Relaxed surfaces of HfZr4O (C2/c)

Miller indices refer to the conventional cell with roughly a = 14.3 Å, b = 5.7 Å, c = 6.1 Å, beta = 104.9°. A slab's termination, or an adsorbate's site, needn't be the most stable one. Unless it was free, the lattice is the bulk crystal's, which may come from another functional.

A (100) slab (4 Hf, 4 O and 16 Zr atoms), relaxed in r2SCAN with the first 10 atoms held:
24
Lattice="5.6542 0 0 0 6.0804 0 0 0 27.3597" pbc="T T F"
Zr 5.21 2.695 11.655
Zr 0.445 5.736 11.655
O 1.414 1.592 12.314
O 4.241 4.632 12.314
Zr 3.272 0.488 12.973
Zr 2.382 3.528 12.973
Zr 0.503 1.366 14.386
Zr 5.152 4.406 14.386
Hf 3.311 2.214 15.757
Hf 2.343 5.254 15.757
Zr 2.338 0.221 7.669
Zr 3.316 3.261 7.669
Hf 5.065 1.031 8.907
Hf 0.589 4.071 8.907
Zr 2.304 1.798 10.218
Zr 3.35 4.838 10.218
Zr 5.153 0.052 17.085
Zr 0.502 3.092 17.085
Zr 2.369 0.83 18.625
Zr 3.285 3.87 18.625
O 1.398 2.869 19.229
O 4.256 5.909 19.229
Zr 5.281 1.733 19.654
Zr 0.374 4.773 19.654

A (100) slab (8 Hf, 8 O and 32 Zr atoms), relaxed in r2SCAN:
48
Lattice="8.3031 0 0 0.6023 8.2813 0 0 0 28.7729" pbc="T T F"
O 1.974 3.173 7.772
O 1.62 7.99 7.79
Zr 2.211 1.266 8.349
Zr 7.44 0.029 8.485
Zr 6.437 5.51 8.473
Zr 3.508 4.28 8.622
Zr 0.61 3.834 9.343
Zr 5.909 2.69 9.517
Zr 2.161 6.709 9.492
Zr 5.24 7.834 9.681
Hf 0.381 1.176 11.02
Hf 7.808 6.537 10.995
Hf 3.341 2.315 11.095
Hf 4.866 5.175 11.118
Zr 5.888 0.856 12.249
Zr 1.984 4.883 12.229
Zr 7.332 3.746 12.285
Zr 3.455 7.831 12.276
Zr 1.646 2.149 13.804
Zr 4.5 3.56 13.819
Zr 6.114 6.311 13.798
Zr 0.63 7.697 13.773
O 2.11 0.032 14.365
O 6.283 0.063 14.375
O 2.426 4.176 14.398
O 6.6 4.206 14.408
Zr 4.209 0.678 14.954
Zr 7.063 2.089 14.969
Zr 0.379 4.822 15
Zr 3.197 6.209 14.975
Zr 1.377 0.492 16.488
Zr 2.822 3.382 16.524
Zr 5.857 4.689 16.497
Zr 7.328 7.636 16.544
Hf 5.368 1.923 17.678
Hf 4.446 7.344 17.655
Hf 8.328 3.062 17.753
Hf 1.504 5.983 17.778
Zr 4.072 4.685 19.092
Zr 2.801 1.549 19.256
Zr 7.151 5.811 19.281
Zr 8.099 0.404 19.43
Zr 5.804 8.24 20.151
Zr 1.269 4.21 20.288
Zr 2.875 7.009 20.3
Zr 6.498 2.972 20.424
O 6.735 1.066 21
O 7.692 4.529 20.983

A (301) slab (14 Hf, 14 O and 56 Zr atoms), relaxed in r2SCAN:
84
Lattice="5.6542 0 0 0 25.8135 0 0 0 24.7952" pbc="T T F"
Zr 0.334 6.305 7.65
Zr 2.585 8.995 7.587
O 4.268 10.241 7.615
Zr 0.303 11.501 7.643
Zr 2.493 19.212 7.65
Zr 0.242 21.902 7.587
O 4.213 23.148 7.615
Zr 2.524 24.408 7.643
Zr 0.361 1.297 7.656
Zr 2.466 14.204 7.656
Hf 2.433 3.84 7.778
Hf 0.394 16.747 7.778
O 1.379 12.85 9.047
O 1.448 25.757 9.047
Zr 5.325 8.926 9.077
Zr 3.229 11.547 9.089
Zr 3.156 21.833 9.077
Zr 5.252 24.454 9.089
Zr 3.321 1.213 9.213
Zr 5.103 3.8 9.188
Hf 3.357 6.425 9.193
Zr 5.16 14.12 9.213
Zr 3.379 16.707 9.188
Hf 5.125 19.332 9.193
Zr 0.51 6.35 10.746
Zr 2.318 19.257 10.746
Zr 0.455 1.211 10.759
O 4.244 2.48 10.828
Zr 2.395 3.756 10.84
Hf 2.395 8.952 10.774
Zr 0.484 11.544 10.773
Zr 2.372 14.118 10.759
O 4.237 15.386 10.828
Zr 0.432 16.662 10.84
Hf 0.433 21.859 10.774
Zr 2.344 24.451 10.773
Zr 5.159 8.93 12.337
Zr 3.322 21.837 12.337
Zr 5.213 3.788 12.38
O 1.414 5.067 12.398
Zr 3.268 6.346 12.415
Hf 3.302 11.521 12.398
Zr 3.268 16.695 12.38
O 1.414 17.974 12.398
Zr 5.213 19.253 12.415
Hf 5.179 24.427 12.398
Zr 3.322 1.204 12.458
Zr 5.159 14.111 12.458
Hf 0.433 1.183 14.021
Zr 2.318 3.784 14.049
Zr 0.432 6.379 13.956
O 4.237 7.655 13.967
Zr 2.372 8.923 14.036
Zr 0.484 11.497 14.022
Hf 2.395 14.089 14.021
Zr 0.51 16.691 14.049
Zr 2.395 19.286 13.956
O 4.244 20.562 13.967
Zr 0.455 21.83 14.036
Zr 2.344 24.404 14.022
Hf 5.125 3.709 15.603
Zr 3.379 6.334 15.607
Zr 5.16 8.922 15.582
Hf 3.357 16.616 15.603
Zr 5.103 19.241 15.607
Zr 3.321 21.828 15.582
Zr 3.156 1.208 15.718
O 1.379 10.191 15.748
Zr 3.229 11.494 15.706
Zr 5.325 14.115 15.718
O 1.448 23.098 15.748
Zr 5.252 24.401 15.706
Hf 0.394 6.294 17.017
Hf 2.433 19.201 17.017
Zr 2.493 3.83 17.145
Zr 2.466 8.837 17.139
Zr 0.334 16.736 17.145
Zr 0.361 21.744 17.139
Zr 0.242 1.14 17.209
Zr 0.303 11.54 17.152
O 4.268 12.8 17.18
Zr 2.585 14.046 17.209
Zr 2.524 24.447 17.152
O 4.213 25.707 17.18

A (20-1) slab (8 Hf, 8 O and 32 Zr atoms), relaxed in r2SCAN:
48
Lattice="8.5894 0 0 -3.7221 10.6784 0 0 0 25.3252" pbc="T T F"
O 5.471 6.387 7.796
Zr 5.997 4.656 8.747
Zr -1.904 7.798 8.714
Zr 2.999 3.443 8.832
Zr 3.695 6.834 8.819
Zr 1.2 8.833 8.794
Zr 5.507 1.407 8.894
Zr -0.008 2.473 8.86
Zr 4.255 10.003 8.88
Hf 2.402 0.394 9.013
Hf 0.572 5.71 9.008
O 4.869 3.212 10.088
O 3.009 8.544 10.104
Zr 6.737 2.939 11.284
Zr 1.197 3.91 11.329
Zr 4.213 4.968 11.281
Hf -1.353 6.095 11.296
Zr 4.885 8.265 11.324
Zr -0.659 9.256 11.329
Zr 2.378 10.293 11.319
Hf 0.535 0.745 11.38
Zr 3.738 1.776 11.388
Zr 1.856 7.111 11.359
O 2.416 5.341 12.658
O 0.59 10.676 12.667
Zr 2.99 3.563 13.937
Hf 6.193 4.594 13.945
Zr 2.515 0.371 14.044
Zr 5.532 1.429 13.996
Zr -0.008 2.4 14.041
Zr 0.629 5.724 14.006
Zr 3.666 6.761 13.996
Zr -1.878 7.752 14.001
Zr 1.15 8.906 13.966
Hf 4.359 9.923 14.029
O 1.859 2.127 15.237
O -0.002 7.474 15.222
Hf 4.327 4.945 16.312
Hf 2.434 10.308 16.317
Zr 1.221 3.932 16.431
Zr -1.248 6.015 16.446
Zr 3.73 1.896 16.493
Zr 6.737 2.866 16.465
Zr 1.806 7.185 16.531
Zr -0.688 9.183 16.506
Zr 0.732 0.683 16.578
Zr 4.91 8.22 16.611
O -2.464 9.63 17.529

A (331) slab (14 Hf, 14 O and 56 Zr atoms), relaxed in r2SCAN:
84
Lattice="7.6577 0 0 2.1895 18.9716 0 0 0 24.8553" pbc="T T F"
Zr 0.533 1.119 7.647
Zr 0.848 4.55 7.631
Zr 4.203 8.322 7.611
O 2.127 8.599 7.627
Zr 7.662 8.986 7.646
O 3.203 18.026 7.615
Zr 4.099 4.927 7.7
Zr 7.636 12.212 7.686
Zr 3.546 12.652 7.694
Zr 3.696 15.937 7.68
Hf 6.951 16.299 7.741
Hf 4.986 0.765 7.785
O 0.712 2.844 9.03
O 1.756 12.436 9.046
Zr 6.496 6.377 9.13
Zr 1.912 7.008 9.136
Zr 2.249 10.247 9.09
Zr 4.87 18.315 9.059
Zr 2.96 2.512 9.218
Zr 6.093 3.233 9.185
Hf 5.349 10.81 9.217
Zr 9.31 17.723 9.162
Hf 5.816 13.918 9.292
Zr 8.94 14.626 9.252
Zr 0.882 4.464 10.732
Zr 0.465 1.306 10.763
Hf 4.042 5.067 10.78
O 8.034 6.69 10.773
Hf 4.359 8.274 10.765
Zr 7.534 8.889 10.828
Zr 7.907 12.049 10.797
Zr 3.333 12.711 10.81
Zr 3.691 15.903 10.841
O 9.111 16.193 10.848
Zr 6.868 16.475 10.813
Zr 4.981 0.709 10.872
O 6.599 1.011 12.428
Hf 2.949 2.581 12.44
Zr 6.135 3.212 12.439
Zr 6.49 6.357 12.378
Zr 1.965 6.988 12.367
Zr 2.294 10.182 12.431
O 7.693 10.497 12.428
Zr 5.436 10.812 12.424
Zr 9.252 17.782 12.416
Hf 4.78 18.413 12.415
Zr 5.764 14.007 12.488
Zr 8.897 14.637 12.477
Zr 0.559 1.314 13.983
Zr 0.862 4.519 14.043
O 6.276 4.801 14.007
Zr 4.039 5.091 14.015
Zr 4.396 8.283 14.045
Zr 7.853 12.106 14.028
Zr 5.075 0.717 14.092
Zr 7.48 8.945 14.058
Hf 3.371 12.72 14.09
O 7.353 14.304 14.083
Hf 3.687 15.927 14.075
Zr 6.847 16.53 14.124
Zr 6.447 6.368 15.603
Hf 1.913 7.076 15.563
Hf 2.38 10.184 15.639
Zr 4.769 18.482 15.638
Zr 6.076 3.271 15.694
Zr 5.818 13.986 15.72
Zr 8.891 14.617 15.725
Zr 9.294 17.761 15.67
Zr 2.859 2.679 15.797
O 5.974 8.558 15.809
Zr 5.481 10.747 15.766
O 7.017 18.15 15.825
Hf 0.554 1.258 17.07
Hf 0.778 4.695 17.115
Zr 5.007 0.903 17.208
O 4.526 2.969 17.24
Zr 4.033 5.057 17.175
Zr 4.183 8.342 17.161
Zr 7.751 8.783 17.17
Zr 7.724 12.008 17.21
O 5.602 12.395 17.228
Zr 3.526 12.672 17.245
Zr 3.631 16.067 17.155
Zr 6.881 16.445 17.224

A (310) slab (6 Hf, 6 O and 24 Zr atoms), relaxed in r2SCAN with the first 12 atoms held:
36
Lattice="6.0804 0 0 -1.7955 10.9251 0 0 0 25.1316" pbc="T T F"
Zr 2.284 2.192 11.064
O 0.347 1.024 11.163
Zr 2.695 10.782 11.262
Zr -0.345 10.091 11.822
Zr 1.818 7.741 11.91
Zr 4.858 6.961 12.544
Hf 0.969 4.668 12.64
O 1.592 9.755 12.945
Hf 4.01 3.917 13.25
Zr 0.121 1.624 13.346
Zr 3.161 0.843 13.98
Zr 3.528 9.418 14.068
O 0.356 5.147 7.494
Zr 2.085 6.398 7.623
Zr 4.478 4.278 7.798
Zr 1.45 3.5 8.338
Zr 3.628 1.162 8.441
Zr 0.658 0.41 9
Hf 1.008 9.001 9.235
O 3.39 3.215 9.385
Zr 0.03 6.034 9.685
Hf 3.986 8.348 9.722
Zr 3.079 5.265 10.355
Zr 5.338 2.885 10.487
O 4.643 7.56 14.703
Zr 0.521 8.733 14.665
Zr 2.732 6.368 14.767
Zr -0.295 5.72 15.41
Zr 1.792 3.34 15.519
Zr 4.726 2.622 15.974
Hf 0.886 0.272 16.069
O 1.703 5.34 16.477
Hf 2.222 10.47 16.664
Zr 4.288 8.169 16.85
Zr 1.381 7.379 17.34
Zr 3.629 5.232 17.463

A (110) slab (4 Hf, 4 O and 16 Zr atoms), relaxed in r2SCAN with the first 10 atoms held:
24
Lattice="6.0804 0 0 -1.7955 7.4442 0 0 0 24.6385" pbc="T T F"
Zr 4.957 2.764 10.706
O 5.183 0.501 10.761
Zr 3.613 5.682 10.817
Zr 0.573 5.3 11.747
Zr 1.039 0.743 11.908
Zr 4.079 0.405 12.731
Hf 2.765 3.333 12.929
O 0.347 6.872 13.377
Hf -0.275 2.966 13.824
Zr 4.491 5.894 14.022
Zr 3.912 2.551 7.723
Hf 2.92 5.525 7.901
O 2.156 1.524 8.261
Hf -0.297 5.064 8.736
Zr 0.245 0.588 8.79
Zr 3.286 0.235 9.592
Zr 1.87 3.162 9.741
Zr 1.475 5.577 14.869
Zr 1.832 0.96 15.035
Zr 4.909 0.637 15.811
O 3.464 5.778 16.02
Zr 3.57 3.591 16.056
Zr 0.338 3.097 16.777
Zr -0.681 6.151 16.92

A (001) slab (4 Hf, 4 O and 16 Zr atoms), relaxed in r2SCAN with the first 10 atoms held:
24
Lattice="5.6542 0 0 2.8271 7.1167 0 0 0 26.1981" pbc="T T F"
Zr 5.21 4.943 11.011
Zr 3.33 0.805 11.608
O 7.068 5.859 11.913
Zr 2.325 3.797 12.217
Zr 3.272 6.776 12.814
Hf 5.171 2.685 13.384
Zr 6.099 5.71 13.953
Zr 2.325 1.572 14.55
O 4.241 6.626 14.855
Zr 3.33 4.564 15.159
Hf 4.993 1.141 7.907
Zr 6.017 4.061 8.263
Zr 2.165 0.097 8.767
O 4.252 5.091 8.959
Zr 3.295 3.039 9.289
Zr 7.978 5.897 9.778
Hf 6.136 1.946 10.547
Zr 5.182 0.396 15.721
Hf 6.209 3.484 16.333
Zr 5.156 6.528 16.944
Zr 3.379 2.288 17.321
O 4.265 0.202 17.832
Zr 2.401 5.403 17.991
Zr 6.141 1.296 18.39

A (010) slab (8 Hf, 8 O and 32 Zr atoms), relaxed in r2SCAN:
48
Lattice="6.0804 0 0 2.4895 13.7729 0 0 0 26.3085" pbc="T T F"
O 6.216 10.471 7.664
Zr 6.226 12.408 8.434
Zr 1.112 4.326 8.54
Zr 4.541 9.648 8.513
Zr 5.377 1.311 8.578
Hf 2.81 6.819 8.666
Zr 7.555 9.731 9.146
Zr 2.349 1.415 9.394
Zr 4.136 4.139 9.474
Zr 3.174 12.381 9.455
Hf 5.866 6.947 9.575
O 2.13 3.442 10.304
O 3.386 10.297 10.297
Hf 7.011 13.717 11.232
Zr 6.309 2.781 11.306
Zr 1.925 5.474 11.326
Zr 3.563 8.262 11.257
Zr 5.333 10.916 11.31
Zr 2.266 10.965 12.144
Zr 3.258 2.74 12.172
Hf 3.99 13.754 12.156
Zr 4.948 5.489 12.263
Zr 6.663 8.203 12.275
O 5.192 3.405 13.157
O 6.437 10.291 13.151
Zr 5.418 1.317 14.034
Zr 6.193 12.375 14.045
Zr 4.503 9.626 14.136
Zr 1.022 4.079 14.165
Hf 2.746 6.868 14.152
Zr 4.088 4.029 14.998
Zr 7.554 9.668 15.003
Zr 3.169 12.36 14.982
Zr 2.319 1.376 15.052
Hf 5.766 6.83 15.076
O 2.142 3.411 16.011
O 3.375 10.329 16.004
Hf 4.622 0.06 16.734
Zr 5.381 11.026 16.835
Zr 1.929 5.494 16.853
Zr 3.594 8.301 16.914
Zr 6.31 2.844 17.162
Hf 4.055 13.706 17.642
Zr 6.621 8.198 17.731
Zr 3.296 2.762 17.795
Zr 2.356 11.213 17.768
Zr 4.982 5.522 17.874
O 4.971 3.585 18.645

A (21-1) slab (12 Hf, 12 O and 48 Zr atoms), relaxed in r2SCAN:
72
Lattice="8.3031 0 0 -2.0273 14.9583 0 0 0 25.2148" pbc="T T F"
Zr 5.449 9.298 7.597
Zr 1.641 0.231 7.653
Zr 2.858 3.255 7.688
O -0.664 10.009 7.678
Hf 4.186 6.109 7.815
Zr -1.527 12.093 7.762
O 3.509 9.989 7.946
Zr 1.455 10.739 8.066
Zr 5.773 1.967 8.221
Zr 7.05 4.94 8.212
Zr 0.069 7.986 8.278
Hf 2.513 13.883 8.357
Zr 0.402 2.489 9.443
Zr 1.648 5.444 9.41
Zr 2.935 8.434 9.393
Zr 4.171 11.467 9.411
Hf 5.505 14.504 9.434
O 6.63 3.393 9.718
O 2.471 3.33 9.849
Zr 3.291 1.226 10.046
Hf 5.91 7.29 10
Zr -1.14 10.215 10.027
Zr 0.098 13.208 10.014
Zr 4.535 4.179 10.1
Zr 6.212 1.769 11.289
Zr 1.694 10.788 11.316
Zr 7.387 4.73 11.383
Hf 0.396 7.72 11.381
Zr 2.966 13.761 11.361
O -0.361 11.612 11.626
O 3.788 11.643 11.625
Zr 5.871 12.458 11.902
Hf 0.782 0.522 12.021
Zr 2.03 3.547 11.99
Zr 3.315 6.511 12.004
Zr 4.575 9.529 11.985
Hf 3.671 1.094 13.193
Zr 6.153 7.045 13.23
Zr -0.89 10.062 13.211
Zr 0.396 13.026 13.225
Zr 4.857 4.116 13.312
O 6.941 4.931 13.59
O 2.786 4.962 13.588
Hf 2.03 8.854 13.834
Zr 3.342 11.844 13.832
Zr 7.762 2.813 13.854
Zr 0.731 5.785 13.899
Zr 4.516 14.804 13.926
Zr 6.193 12.395 15.115
Zr 1.162 0.389 15.169
Zr 2.327 3.366 15.201
Zr 3.565 6.359 15.188
Hf 4.818 9.284 15.215
O -0.046 13.244 15.366
O 4.099 13.181 15.496
Hf 5.223 2.07 15.78
Zr 6.558 5.107 15.804
Zr -0.509 8.14 15.822
Zr 0.777 11.13 15.805
Zr 2.024 14.085 15.772
Hf -0.088 2.691 16.858
Zr 2.357 8.588 16.937
Zr 3.678 11.634 17.003
Zr 4.955 14.607 16.994
Zr 0.97 5.834 17.148
O 7.22 6.584 17.269
Hf 6.543 10.465 17.4
Zr 3.953 4.481 17.453
O 3.09 6.565 17.537
Zr -0.432 13.318 17.527
Zr 2.812 1.385 17.562
Zr 5.279 7.275 17.617

A (71-1) slab (12 Hf, 12 O and 48 Zr atoms), relaxed in r2SCAN:
72
Lattice="8.3031 0 0 1.815 14.95 0 0 0 25.2347" pbc="T T F"
Zr 3.083 0.482 7.733
O 2.873 5.633 7.701
Zr 8.952 6.318 7.681
Zr 7.64 9.564 7.684
Zr 1.979 3.522 7.821
Hf 6.339 12.468 7.848
O 6.961 5.63 7.994
Zr 4.945 4.814 8.107
Zr 6.062 1.721 8.235
Zr 2.228 10.756 8.207
Zr 3.506 7.671 8.287
Hf 9.271 13.729 8.296
Zr 7.721 4.146 9.427
Zr 6.402 7.189 9.369
Zr 3.773 13.193 9.417
Zr 5.179 10.155 9.489
Hf 0.717 1.182 9.555
O 3.062 9.305 9.699
O 7.238 9.271 9.826
Hf 3.703 2.454 10.028
Zr 9.297 8.424 10.001
Zr 2.448 5.434 10.061
Zr 8.04 11.41 10.126
Zr 6.815 14.43 10.053
Zr 2.634 10.857 11.31
Zr 6.496 1.94 11.351
Hf 5.227 4.917 11.386
Zr 3.855 7.929 11.364
Zr 9.632 13.793 11.422
O 3.415 12.977 11.655
O 7.551 12.982 11.704
Zr 1.185 3.161 11.943
Zr 5.483 12.14 11.924
Zr 2.395 0.132 11.998
Hf 8.169 6.111 11.976
Zr 6.83 9.088 12.001
Zr 2.678 5.613 13.233
Zr 7.113 14.569 13.237
Zr 4.025 2.561 13.311
Hf 1.339 8.59 13.259
Zr 8.323 11.539 13.291
O 1.957 1.719 13.53
O 6.093 1.724 13.579
Zr 8.179 0.907 13.812
Hf 4.28 9.784 13.849
Zr 6.873 3.843 13.925
Zr 5.653 6.772 13.871
Zr 3.012 12.761 13.884
Zr 1.468 3.291 15.108
Zr 2.693 0.271 15.182
Zr 8.514 6.277 15.234
Zr 7.06 9.267 15.174
Hf 5.805 12.247 15.206
O 2.27 5.43 15.409
O 6.446 5.395 15.536
Zr 4.329 4.546 15.746
Hf 8.79 13.518 15.68
Zr 5.734 1.507 15.818
Zr 1.787 10.554 15.807
Zr 3.106 7.511 15.866
Hf 0.237 0.972 16.938
Zr 6.002 7.03 16.948
Zr 7.279 3.945 17.028
Zr 3.446 12.98 17
Zr 4.563 9.887 17.127
O 2.547 9.071 17.241
Hf 3.169 2.233 17.386
Zr 7.529 11.178 17.414
O 6.634 9.068 17.534
Zr 6.425 14.219 17.501
Zr 1.868 5.136 17.551
Zr 8.859 8.383 17.554

A (11-3) slab (12 Hf, 12 O and 48 Zr atoms), relaxed in r2SCAN:
72
Lattice="7.6577 0 0 0.0304 16.2972 0 0 0 25.1645" pbc="T T F"
Zr 2.021 1.752 7.617
Zr 1.976 14.62 7.647
Zr 2.045 8.238 7.742
O 0.318 9.779 7.722
Hf 1.987 4.917 7.823
Zr 2.015 11.365 7.767
O 4.107 1.646 7.93
Zr 6.267 1.574 8.059
Zr 6.584 8.155 8.235
Zr 6.48 11.395 8.161
Zr 6.549 4.812 8.278
Hf 6.538 14.661 8.343
Zr 3.997 16.285 9.342
Zr 4.084 3.273 9.386
Zr 4.064 13.062 9.419
Zr 4.033 6.573 9.464
Hf 4.047 9.793 9.472
O 6.299 6.525 9.7
O 2.47 14.675 9.799
Hf 0.829 3.219 10.047
Zr 0.855 16.276 9.967
Zr 0.902 6.545 10.051
Zr 0.773 9.86 10.059
Zr 0.896 13.083 10.064
Zr 6.065 1.691 11.278
Zr 6.061 4.943 11.317
Zr 6.107 8.131 11.327
Zr 6.081 11.487 11.317
Hf 6.113 14.73 11.361
O 4.507 3.301 11.61
O 0.649 11.453 11.654
Zr 2.927 4.91 11.906
Zr 2.973 1.679 11.95
Hf 2.901 8.197 11.959
Zr 2.893 11.395 11.962
Zr 2.913 14.741 11.96
Zr 0.518 0.115 13.202
Hf 0.51 3.312 13.205
Zr 0.438 9.83 13.214
Zr 0.528 13.066 13.204
Zr 0.484 6.599 13.259
O 2.762 0.056 13.511
O 6.561 8.208 13.554
Zr 4.988 0.023 13.848
Zr 4.962 3.378 13.838
Zr 5.008 6.567 13.848
Hf 4.986 13.076 13.803
Zr 5.003 9.818 13.886
Zr 2.638 1.649 15.106
Zr 2.509 4.964 15.113
Hf 2.582 8.29 15.117
Zr 2.545 14.723 15.1
Zr 2.586 11.53 15.198
O 0.971 13.131 15.365
O 4.769 4.984 15.465
Hf 7.022 1.716 15.692
Zr 7.036 4.936 15.7
Zr 7.035 14.744 15.745
Zr 6.985 8.236 15.778
Zr 7.102 11.521 15.822
Hf 4.561 13.145 16.821
Zr 4.485 3.354 16.93
Zr 4.52 6.697 16.886
Zr 4.589 0.114 17.003
Zr 4.802 9.935 17.105
O 6.962 9.863 17.234
Hf 1.424 6.592 17.341
Zr 1.396 0.144 17.397
O 3.093 1.73 17.442
Zr 1.366 3.271 17.422
Zr 1.39 9.757 17.548
Zr 1.466 13.186 17.517

A (111) slab (6 Hf, 6 O and 24 Zr atoms), relaxed in r2SCAN with the first 12 atoms held:
36
Lattice="7.6577 0 0 -0.6618 8.2767 0 0 0 25.6835" pbc="T T F"
Zr 0.522 6.016 11.236
Zr 5.061 5.437 11.5
Zr 6.711 0.184 11.993
Zr 2.931 7.882 12.257
Zr 4.677 2.565 12.78
Hf 1.522 1.982 13
Zr 2.589 4.935 13.46
O 5.173 0.52 13.614
O 4.842 4.659 13.614
Zr 7.095 4.382 13.767
Hf 0.505 7.335 14.228
Zr 5.008 6.752 14.448
Zr 2.57 2.148 7.772
Zr 7.054 1.951 7.874
Zr 0.553 4.673 8.358
Zr 5.013 4.194 8.59
Zr 6.12 7.128 9.111
Hf 2.977 6.638 9.379
O 6.944 0.964 9.822
Zr 4.642 1.334 9.77
O 6.592 5.112 9.862
Zr 1.512 0.655 10.059
Hf 2.572 3.637 10.462
Zr 7.091 3.07 10.751
Zr 6.796 1.386 14.914
Zr 3.671 0.897 15.258
Zr 4.598 3.928 15.747
Zr 1.429 3.326 16.064
Hf 7.067 5.726 16.59
Zr 2.6 6.213 16.662
Zr 1.167 0.362 17.113
O 3.047 4.19 17.275
Zr 4.978 8.092 17.439
O 3.385 0.122 17.489
Hf 6.674 2.499 17.695
Zr 3.542 2.27 18.037

A (10-1) slab (8 Hf, 8 O and 32 Zr atoms), relaxed in r2SCAN:
48
Lattice="5.6542 0 0 0 13.9961 0 0 0 26.3818" pbc="T T F"
Zr 0.493 2.682 7.749
Zr 2.334 9.68 7.749
Zr 3.418 1.224 8.209
Zr 5.064 8.222 8.209
O 4.274 3.256 8.734
O 4.208 10.254 8.734
Hf 2.339 6.847 8.815
Hf 0.488 13.845 8.815
Zr 5.178 5.202 9.35
Zr 3.303 12.2 9.35
Zr 2.393 3.652 9.823
Zr 0.434 10.65 9.823
Zr 5.204 2.256 10.542
Zr 3.277 9.254 10.542
Zr 2.338 0.689 11.043
Zr 0.489 7.687 11.043
O 1.446 2.683 11.693
Hf 3.312 6.144 11.665
O 1.381 9.681 11.693
Hf 5.169 13.142 11.665
Zr 0.534 4.678 12.292
Zr 2.293 11.676 12.292
Zr 3.292 3.159 12.889
Zr 5.189 10.157 12.889
Zr 0.465 1.676 13.493
Zr 2.362 8.674 13.493
Zr 3.361 0.157 14.089
Zr 5.12 7.155 14.089
O 4.273 2.152 14.689
Hf 2.342 5.689 14.717
O 4.208 9.15 14.689
Hf 0.485 12.688 14.717
Zr 5.166 4.146 15.339
Zr 3.316 11.144 15.339
Zr 2.377 2.579 15.84
Zr 0.45 9.577 15.84
Zr 5.22 1.183 16.558
Zr 3.261 8.181 16.558
Zr 0.476 6.631 17.032
Zr 2.351 13.629 17.032
O 1.447 1.579 17.648
Hf 3.315 4.986 17.566
O 1.381 8.577 17.648
Hf 5.166 11.984 17.566
Zr 0.591 3.611 18.173
Zr 2.236 10.609 18.173
Zr 3.32 2.153 18.633
Zr 5.161 9.152 18.633

A (11-1) slab (12 Hf, 12 O and 48 Zr atoms), relaxed in r2SCAN with the first 26 atoms held:
72
Lattice="8.3031 0 0 1.8231 13.8769 0 0 0 27.3288" pbc="T T F"
Zr 6.536 4.414 11.61
Zr 3.296 11.353 11.61
Hf 3.677 5.757 11.921
Hf 8.74 12.695 11.921
Zr 5.322 1.555 12.474
Zr 2.082 8.494 12.474
Zr 2.386 2.854 12.719
Zr 7.45 9.792 12.719
Hf 0.792 5.591 13.272
Hf 5.855 12.529 13.272
Zr 6.236 6.933 13.583
Zr 2.996 13.872 13.583
Zr 7.858 2.68 14.127
Zr 4.618 9.619 14.127
Zr 4.994 4.071 14.395
Zr 1.754 11.01 14.395
O 1.628 1.952 14.651
O 5.78 1.952 14.651
O 2.54 8.89 14.651
O 6.691 8.89 14.651
Zr 3.325 6.77 14.908
Zr 8.388 13.709 14.908
Zr 3.702 1.223 15.175
Zr 8.765 8.161 15.175
Zr 2.083 3.908 15.719
Zr 7.146 10.847 15.719
Zr 7.871 11.803 7.674
Hf 8.127 6.208 8.084
Hf 4.971 13.136 8.104
Zr 1.434 1.938 8.483
Zr 6.553 8.886 8.502
Zr 6.889 3.371 8.71
Zr 3.676 10.354 8.68
Hf 2.016 13.041 9.239
Hf 5.375 6.112 9.252
Zr 5.577 0.419 9.451
Zr 2.386 7.395 9.557
Zr 4.045 3.197 10.01
Zr 9.093 10.115 9.978
Zr 1.088 4.516 10.237
Zr 6.247 11.477 10.259
O 1.948 2.44 10.543
O 6.074 2.436 10.542
O 2.861 9.377 10.518
O 7.026 9.363 10.592
Zr 2.738 0.34 10.842
Zr 7.854 7.265 10.872
Zr 8.141 1.722 11.07
Zr 4.919 8.659 11.066
Hf 7.474 5.226 15.999
Hf 4.279 12.184 15.989
Zr 0.862 1.036 16.562
Zr 5.924 7.991 16.56
Zr 6.199 2.336 16.811
Zr 2.944 9.379 16.838
Hf 9.663 12.109 17.305
Hf 4.628 5.125 17.409
Zr 1.666 6.443 17.666
Zr 6.675 13.401 17.737
Zr 3.397 2.108 18.218
Zr 5.617 10.457 18.242
Zr 8.555 9.044 18.301
Zr 8.76 3.506 18.437
O 2.291 8.28 18.697
O 1.363 1.407 18.846
O 5.511 1.433 18.83
Zr 7.125 6.307 18.809
Zr 3.808 13.127 18.83
O 6.448 8.429 18.851
Zr 4.273 7.859 19.141
Zr 7.537 0.867 19.152
Zr 5.946 3.489 19.587

A (201) slab (6 Hf, 6 O and 24 Zr atoms), relaxed in r2SCAN with the first 14 atoms held:
36
Lattice="5.6542 0 0 2.8271 10.462 0 0 0 26.6476" pbc="T T F"
Zr 6.157 4.678 11.143
Zr 2.382 7.236 11.502
O 4.241 8.501 11.732
Zr 6.099 9.766 11.963
Zr 5.152 1.862 12.322
Hf 3.311 4.415 12.733
Zr 5.152 6.967 13.144
Zr 3.272 9.525 13.504
O 4.241 0.328 13.734
Zr 2.382 1.593 13.964
Zr 6.157 4.151 14.323
Hf 2.343 6.703 14.734
Zr 6.157 9.256 15.145
Zr 5.21 1.352 15.505
Zr 2.417 2.793 7.712
O 4.236 3.836 7.877
Zr 6.034 5.012 8.079
Zr 2.484 7.85 8.455
Hf 6.011 10.295 8.873
Zr 5.144 2.327 9.15
Zr 3.267 5.025 9.466
O 7.06 6.259 9.624
Zr 5.188 7.476 9.951
Zr 3.36 10.04 10.342
Hf 2.343 2.147 10.748
O 1.409 2.626 15.708
Zr 3.259 3.886 15.965
Zr 5.187 6.403 16.405
Hf 3.342 8.963 16.673
Zr 2.27 1.047 17.075
Zr 6.154 3.644 17.54
O 4.243 4.765 17.83
Zr 2.532 6.242 17.877
Zr 5.95 8.743 18.192
Hf 5.273 0.833 18.508
Zr 3.257 3.2 18.935
